Relaxed crystal structures

LiLa2Ge3 (Fmmm), relaxed in r2SCAN+rVV10:
{"group": "Fmmm", "cell": {"a": 8.561, "b": 8.68, "c": 14.759}, "sites": [["Li", "8i", 0, 0, 0.1659], ["La", "8f", 0.25, 0.25, 0.25], ["La", "8h", 0, 0.2597, 0], ["Ge", "8i", 0, 0, 0.3311], ["Ge", "16n", 0.2428, 0, 0.0845]]}

Sr2AlGe3 (Pnma), relaxed in r2SCAN+rVV10:
{"group": "Pnma", "cell": {"a": 7.183, "b": 4.407, "c": 19.194}, "sites": [["Sr", "4c", 0.1634, 0.25, 0.0785], ["Sr", "4c", 0.2143, 0.25, 0.3036], ["Al", "4c", 0.4651, 0.25, 0.9379], ["Ge", "4c", 0.1124, 0.25, 0.6888], ["Ge", "4c", 0.2156, 0.25, 0.4657], ["Ge", "4c", 0.4578, 0.25, 0.6942]]}

Nd2Al3Ge (Pmm2), relaxed in r2SCAN+rVV10:
{"group": "Pmm2", "cell": {"a": 4.24, "b": 4.327, "c": 7.487}, "sites": [["Nd", "1a", 0, 0, 0], ["Nd", "1b", 0, 0.5, 0.4895], ["Al", "1c", 0.5, 0, 0.3277], ["Al", "1c", 0.5, 0, 0.6638], ["Al", "1d", 0.5, 0.5, 0.8296], ["Ge", "1d", 0.5, 0.5, 0.16]]}

Pr2CuGe3 (Fmmm), relaxed in r2SCAN+rVV10:
{"group": "Fmmm", "cell": {"a": 8.322, "b": 8.604, "c": 14.408}, "sites": [["Pr", "8f", 0.25, 0.25, 0.25], ["Pr", "8h", 0, 0.2428, 0], ["Cu", "8i", 0, 0, 0.3334], ["Ge", "8i", 0, 0, 0.1712], ["Ge", "16n", 0.2399, 0, 0.4144]]}

LiAc2Ge3 (Fmmm), relaxed in r2SCAN+rVV10:
{"group": "Fmmm", "cell": {"a": 8.718, "b": 9.129, "c": 15.042}, "sites": [["Li", "8i", 0, 0, 0.1655], ["Ac", "8f", 0.25, 0.25, 0.25], ["Ac", "8h", 0, 0.2597, 0], ["Ge", "8i", 0, 0, 0.3311], ["Ge", "16n", 0.243, 0, 0.0842]]}

Ce2CuGe3 (P-6m2), relaxed in r2SCAN+rVV10:
{"group": "P-6m2", "cell": {"a": 4.256, "c": 8.24}, "sites": [["Ce", "2g", 0, 0, 0.2421], ["Cu", "1c", "1/3", "2/3", 0], ["Ge", "1d", "1/3", "2/3", 0.5], ["Ge", "1e", "2/3", "1/3", 0], ["Ge", "1f", "2/3", "1/3", 0.5]]}

Pr2GaAl2Ge (Pmm2), relaxed in r2SCAN+rVV10:
{"group": "Pmm2", "cell": {"a": 4.305, "b": 4.316, "c": 7.446}, "sites": [["Pr", "1a", 0, 0, 0], ["Pr", "1b", 0, 0.5, 0.4837], ["Ga", "1c", 0.5, 0, 0.3284], ["Al", "1c", 0.5, 0, 0.6592], ["Al", "1d", 0.5, 0.5, 0.8253], ["Ge", "1d", 0.5, 0.5, 0.1569]]}

Sm2Ga3Ge (Pmm2), relaxed in r2SCAN+rVV10:
{"group": "Pmm2", "cell": {"a": 4.189, "b": 4.181, "c": 7.235}, "sites": [["Sm", "1a", 0, 0, 0], ["Sm", "1b", 0, 0.5, 0.4941], ["Ga", "1c", 0.5, 0, 0.3352], ["Ga", "1c", 0.5, 0, 0.6671], ["Ga", "1d", 0.5, 0.5, 0.8261], ["Ge", "1d", 0.5, 0.5, 0.161]]}

Sr2AlGe3 (Pnma), relaxed in PBEsol:
{"group": "Pnma", "cell": {"a": 7.12, "b": 4.4, "c": 19.069}, "sites": [["Sr", "4c", 0.1676, 0.25, 0.0787], ["Sr", "4c", 0.208, 0.25, 0.3025], ["Al", "4c", 0.4639, 0.25, 0.937], ["Ge", "4c", 0.1166, 0.25, 0.6889], ["Ge", "4c", 0.217, 0.25, 0.4651], ["Ge", "4c", 0.4662, 0.25, 0.6921]]}
